Relaxed structures: P63/mmc WS2(0001) on 4H SiC(0001)A

4 cells of WS2(0001) on 4 of SiC(0001)A, with [2-1-10] along [11-20]; the film is strained by −2.9% and −2.9% in the plane and +2.1% along its normal. The learned potential PET-MAD placed the film on the substrate, for up to three pairs of terminations. DFT then relaxed up to 6 Å on each side of the interface, with the rest of the substrate held and the rest of the film rigid, and the same atoms of each slab alone.

The interface (40 C, 32 S, 40 Si and 16 W atoms), relaxed in r2SCAN+rVV10:
128
Lattice="6.1479 0 0 -3.074 5.3243 0 0 0 61.44" pbc="T T F"
Si 3.072 1.773 6.544
C 1.629 0.942 7.472
C 4.512 0.941 7.47
C 3.071 3.441 7.467
C -0.004 3.549 7.605
Si 3.071 5.324 7.816
Si -1.455 2.71 8.164
Si 1.448 2.712 8.162
Si -0.003 5.225 8.164
C 3.073 5.324 9.871
C 3.073 0.009 10.043
C 1.545 2.656 10.041
C 4.6 2.656 10.041
Si -0.001 1.761 10.608
Si 3.073 1.773 10.642
Si -1.55 4.443 10.608
Si 1.548 4.443 10.609
C 0 1.775 12.511
C 3.074 1.775 12.511
C -1.537 4.437 12.511
C 1.537 4.437 12.511
Si 0 0 13.134
Si 3.074 0 13.134
Si -1.537 2.662 13.134
Si 1.537 2.662 13.134
C 0 0 15.02
C 3.074 0 15.02
C -1.537 2.662 15.02
C 1.537 2.662 15.02
Si 1.537 0.887 15.65
Si 4.611 0.887 15.65
Si 0 3.549 15.65
Si 3.074 3.549 15.65
C 1.537 0.887 17.542
C 4.611 0.887 17.542
C 0 3.549 17.542
C 3.074 3.549 17.542
Si 0 0 18.166
Si 3.074 0 18.166
Si -1.537 2.662 18.166
Si 1.537 2.662 18.166
C 0 0 20.051
C 3.074 0 20.051
C -1.537 2.662 20.051
C 1.537 2.662 20.051
Si 0 1.775 20.682
Si 3.074 1.775 20.682
Si -1.537 4.437 20.682
Si 1.537 4.437 20.682
C 0 1.775 22.574
C 3.074 1.775 22.574
C -1.537 4.437 22.574
C 1.537 4.437 22.574
Si 0 0 23.197
Si 3.074 0 23.197
Si -1.537 2.662 23.197
Si 1.537 2.662 23.197
C 0 0 25.082
C 3.074 0 25.082
C -1.537 2.662 25.082
C 1.537 2.662 25.082
Si 1.537 0.888 25.717
Si 4.611 0.884 25.71
Si 0.003 3.551 25.71
Si 3.071 3.551 25.71
C 1.536 0.888 27.591
C 4.611 0.884 27.61
C 0.003 3.552 27.61
C 3.072 3.551 27.609
Si -1.536 2.662 28.18
Si 1.538 2.674 28.257
Si 0.008 5.32 28.255
Si 3.064 5.318 28.258
C 0.034 0.017 30.126
C 3.032 0.025 30.125
C 1.54 2.625 30.126
C -1.533 2.66 30.118
Si 0.032 1.757 30.541
Si 3.049 1.763 30.545
Si -1.539 4.466 30.545
S -0.005 1.78 32.947
S 3.092 1.781 32.944
S -1.531 4.423 32.945
S 1.544 4.436 32.91
W 1.548 0.885 34.538
W 4.615 0.873 34.542
W 0.017 3.557 34.541
W 3.071 3.554 34.542
S 0.008 1.773 36.146
S -1.531 4.437 36.15
S 3.08 1.774 36.151
S 1.544 4.436 36.16
S -0.002 0.006 39.383
S 3.072 0.006 39.383
S -1.538 2.668 39.383
S 1.535 2.668 39.383
W 1.536 0.893 40.977
W 4.609 0.893 40.977
W -0.001 3.555 40.977
W 3.072 3.555 40.977
S -0.002 0.006 42.571
S 3.072 0.006 42.571
S -1.538 2.668 42.571
S 1.535 2.668 42.571
S 1.536 0.893 45.72
S 4.609 0.893 45.72
S -0.001 3.555 45.72
S 3.072 3.555 45.72
W -0.002 0.006 47.314
W 3.072 0.006 47.314
W -1.538 2.668 47.314
W 1.535 2.668 47.314
S 1.536 0.893 48.908
S 4.609 0.893 48.908
S -0.001 3.555 48.908
S 3.072 3.555 48.908
S 3.065 0 51.97
S 6.139 0 51.97
S 1.528 2.662 51.97
S 4.602 2.662 51.97
W 1.527 0.886 53.564
W 4.601 0.886 53.564
W -0.01 3.548 53.564
W 3.064 3.548 53.564
S 1.529 2.662 55.158
S 4.603 2.662 55.158
S -0.008 5.324 55.158
S 3.066 5.324 55.158

The strained slab of P63/mmc WS2(0001) alone (32 S and 16 W atoms), relaxed in r2SCAN+rVV10:
48
Lattice="6.1479 0 0 -3.074 5.3243 0 0 0 35.84" pbc="T T F"
S 0.01 1.777 6.794
S 3.084 1.777 6.795
S -1.527 4.439 6.795
S 1.547 4.439 6.795
W 1.547 0.889 8.391
W 4.621 0.889 8.391
W 0.01 3.551 8.391
W 3.084 3.551 8.391
S 0.01 1.777 9.986
S 3.084 1.777 9.986
S -1.527 4.439 9.986
S 1.547 4.439 9.986
S 0.013 0.004 13.135
S 3.086 0.004 13.135
S -1.524 2.666 13.135
S 1.55 2.666 13.135
W 1.55 0.891 14.729
W 4.623 0.891 14.729
W 0.012 3.553 14.729
W 3.086 3.553 14.729
S 0.013 0.004 16.322
S 3.086 0.004 16.322
S -1.524 2.666 16.322
S 1.55 2.666 16.322
S 1.55 0.891 19.472
S 4.623 0.891 19.472
S 0.012 3.553 19.472
S 3.086 3.553 19.472
W 0.013 0.004 21.066
W 3.086 0.004 21.066
W -1.524 2.666 21.066
W 1.55 2.666 21.066
S 1.55 0.891 22.66
S 4.623 0.891 22.66
S 0.012 3.553 22.66
S 3.086 3.553 22.66
S -1.532 2.66 25.722
S 1.542 2.66 25.722
S -3.069 5.322 25.722
S 0.005 5.322 25.722
W 1.541 0.884 27.316
W 4.615 0.884 27.316
W 0.004 3.546 27.316
W 3.078 3.546 27.316
S -1.531 2.66 28.909
S 1.543 2.66 28.909
S -3.068 5.322 28.909
S 0.006 5.322 28.909

The interface (40 C, 32 S, 40 Si and 16 W atoms), relaxed in r2SCAN+rVV10:
128
Lattice="6.1479 0 0 -3.074 5.3243 0 0 0 61.44" pbc="T T F"
C 1.532 0.915 6.7
C 0.015 3.538 6.711
C 3.045 3.537 6.706
Si 1.531 2.664 7.131
Si -1.545 2.845 7.206
Si -2.903 5.225 7.215
Si -0.171 5.233 7.208
C 3.09 0.01 9.116
C 6.129 0.01 9.117
C 4.609 2.639 9.117
C 1.536 2.662 9.122
Si 0.011 1.781 9.723
Si 3.061 1.78 9.723
Si -1.537 4.435 9.725
Si 1.536 4.423 9.723
C 0 1.775 11.619
C 3.074 1.775 11.619
C -1.537 4.437 11.619
C 1.537 4.437 11.619
Si 0 0 12.242
Si 3.074 0 12.242
Si -1.537 2.662 12.242
Si 1.537 2.662 12.242
C 0 0 14.128
C 3.074 0 14.128
C -1.537 2.662 14.128
C 1.537 2.662 14.128
Si 1.537 0.887 14.759
Si 4.611 0.887 14.759
Si 0 3.549 14.759
Si 3.074 3.549 14.759
C 1.537 0.887 16.651
C 4.611 0.887 16.651
C 0 3.549 16.651
C 3.074 3.549 16.651
Si 0 0 17.274
Si 3.074 0 17.274
Si -1.537 2.662 17.274
Si 1.537 2.662 17.274
C 0 0 19.159
C 3.074 0 19.159
C -1.537 2.662 19.159
C 1.537 2.662 19.159
Si 0 1.775 19.79
Si 3.074 1.775 19.79
Si -1.537 4.437 19.79
Si 1.537 4.437 19.79
C 0 1.775 21.682
C 3.074 1.775 21.682
C -1.537 4.437 21.682
C 1.537 4.437 21.682
Si 0 0 22.305
Si 3.074 0 22.305
Si -1.537 2.662 22.305
Si 1.537 2.662 22.305
C 0 0 24.191
C 3.074 0 24.191
C -1.537 2.662 24.191
C 1.537 2.662 24.191
Si 1.537 0.887 24.821
Si 4.611 0.887 24.821
Si 0 3.549 24.821
Si 3.074 3.549 24.821
C 1.524 0.88 26.726
C 4.623 0.879 26.726
C 0 3.549 26.703
C 3.073 3.563 26.726
Si 3.074 0.005 27.312
Si 1.542 2.658 27.312
Si 4.605 2.658 27.312
Si -3.074 5.324 27.404
C 3.074 0.023 29.162
C 1.558 2.649 29.161
C 4.589 2.648 29.161
C 3.074 5.323 29.604
Si 3.073 1.774 29.862
Si 0 1.931 29.904
Si -1.401 4.356 29.904
Si 1.4 4.357 29.905
C -0.001 3.547 31.141
S 1.536 0.883 32.738
S 4.61 0.883 32.74
S 3.072 3.545 32.737
S -0.001 3.545 32.847
W 3.073 0.032 34.361
W 1.567 2.64 34.36
W 4.578 2.64 34.361
W 3.074 5.319 34.393
S -0.001 3.545 35.941
S 1.537 0.884 35.982
S 4.609 0.883 35.981
S 3.072 3.544 35.983
S -0.006 1.768 39.22
S 3.068 1.768 39.22
S -1.543 4.431 39.22
S 1.531 4.431 39.22
W 1.531 2.656 40.814
W 4.605 2.656 40.814
W -0.006 5.318 40.814
W 3.068 5.318 40.814
S -0.006 1.768 42.408
S 3.068 1.768 42.408
S -1.543 4.431 42.408
S 1.531 4.431 42.408
S 1.531 2.656 45.558
S 4.605 2.656 45.558
S -0.006 5.318 45.558
S 3.068 5.318 45.558
W -0.006 1.768 47.151
W 3.068 1.768 47.151
W -1.543 4.431 47.151
W 1.531 4.431 47.151
S 1.531 2.656 48.745
S 4.605 2.656 48.745
S -0.006 5.318 48.745
S 3.068 5.318 48.745
S -0.014 1.762 51.807
S 3.06 1.762 51.807
S -1.551 4.424 51.807
S 1.523 4.424 51.807
W 1.523 2.649 53.401
W 4.596 2.649 53.401
W -0.014 5.311 53.401
W 3.06 5.311 53.401
S -0.012 1.762 54.995
S 3.062 1.762 54.995
S -1.549 4.424 54.995
S 1.525 4.424 54.995

The interface (40 C, 32 S, 40 Si and 16 W atoms), relaxed in r2SCAN+rVV10:
128
Lattice="6.1479 0 0 -3.074 5.3243 0 0 0 61.44" pbc="T T F"
C 0.018 0.01 6.704
C 3.049 0.013 6.709
C 1.536 2.64 6.712
Si 1.532 0.888 7.14
Si 4.608 0.702 7.213
Si 0.149 3.639 7.21
Si 2.921 3.638 7.209
C 1.536 0.887 9.128
C 4.61 0.903 9.122
C -0.016 3.542 9.122
C 3.088 3.54 9.121
Si 0.014 0.008 9.706
Si 3.058 0.009 9.707
Si 1.536 2.645 9.707
Si 4.611 2.661 9.716
C 0 0 11.606
C 3.074 0 11.606
C -1.537 2.662 11.606
C 1.537 2.662 11.606
Si 0 1.775 12.236
Si 3.074 1.775 12.236
Si -1.537 4.437 12.236
Si 1.537 4.437 12.236
C 0 1.775 14.128
C 3.074 1.775 14.128
C -1.537 4.437 14.128
C 1.537 4.437 14.128
Si 0 0 14.752
Si 3.074 0 14.752
Si -1.537 2.662 14.752
Si 1.537 2.662 14.752
C 0 0 16.637
C 3.074 0 16.637
C -1.537 2.662 16.637
C 1.537 2.662 16.637
Si 1.537 0.887 17.268
Si 4.611 0.887 17.268
Si 0 3.549 17.268
Si 3.074 3.549 17.268
C 1.537 0.887 19.16
C 4.611 0.887 19.16
C 0 3.549 19.16
C 3.074 3.549 19.16
Si 0 0 19.783
Si 3.074 0 19.783
Si -1.537 2.662 19.783
Si 1.537 2.662 19.783
C 0 0 21.669
C 3.074 0 21.669
C -1.537 2.662 21.669
C 1.537 2.662 21.669
Si 0 1.775 22.299
Si 3.074 1.775 22.299
Si -1.537 4.437 22.299
Si 1.537 4.437 22.299
C 0 1.775 24.191
C 3.074 1.775 24.191
C -1.537 4.437 24.191
C 1.537 4.437 24.191
Si 0 0 24.814
Si 3.074 0 24.814
Si -1.537 2.662 24.814
Si 1.537 2.662 24.814
C 0.009 0.005 26.722
C 3.065 0.005 26.722
C -1.537 2.662 26.666
C 1.537 2.652 26.722
Si 4.611 0.904 27.312
Si -0.015 3.541 27.312
Si 3.089 3.541 27.312
Si 1.537 0.887 27.391
C 4.611 0.919 29.166
C -0.027 3.534 29.166
C 3.101 3.534 29.166
C 1.537 0.887 29.611
Si -1.537 2.662 29.91
Si 1.537 2.82 29.899
Si 0.137 5.245 29.899
Si 2.937 5.245 29.899
C 1.537 4.436 31.142
S 0.002 1.774 32.741
S 3.076 1.775 32.74
S -1.536 4.436 32.74
S 1.539 4.436 32.846
W 1.539 0.887 34.399
W 4.612 0.923 34.361
W -0.03 3.531 34.361
W 3.107 3.531 34.361
S 1.538 4.436 35.939
S -0.001 1.776 35.983
S 3.079 1.776 35.984
S -1.536 4.433 35.984
S -0.001 0.002 39.224
S 3.073 0.002 39.224
S -1.538 2.664 39.224
S 1.536 2.664 39.224
W 1.536 0.889 40.817
W 4.61 0.889 40.817
W -0.001 3.551 40.817
W 3.073 3.551 40.817
S -0.001 0.002 42.411
S 3.073 0.002 42.411
S -1.538 2.664 42.411
S 1.536 2.664 42.411
S 1.536 0.889 45.561
S 4.61 0.889 45.561
S -0.001 3.551 45.561
S 3.073 3.551 45.561
W -0.001 0.002 47.155
W 3.073 0.002 47.155
W -1.538 2.664 47.155
W 1.536 2.664 47.155
S 1.536 0.889 48.748
S 4.61 0.889 48.748
S -0.001 3.551 48.748
S 3.073 3.551 48.748
S 1.528 2.658 51.81
S 4.602 2.658 51.81
S -0.009 5.32 51.81
S 3.065 5.32 51.81
W 1.527 0.882 53.404
W 4.601 0.882 53.404
W -0.01 3.544 53.404
W 3.064 3.544 53.404
S 1.53 2.657 54.998
S 4.604 2.657 54.998
S -0.007 5.319 54.998
S 3.067 5.319 54.998
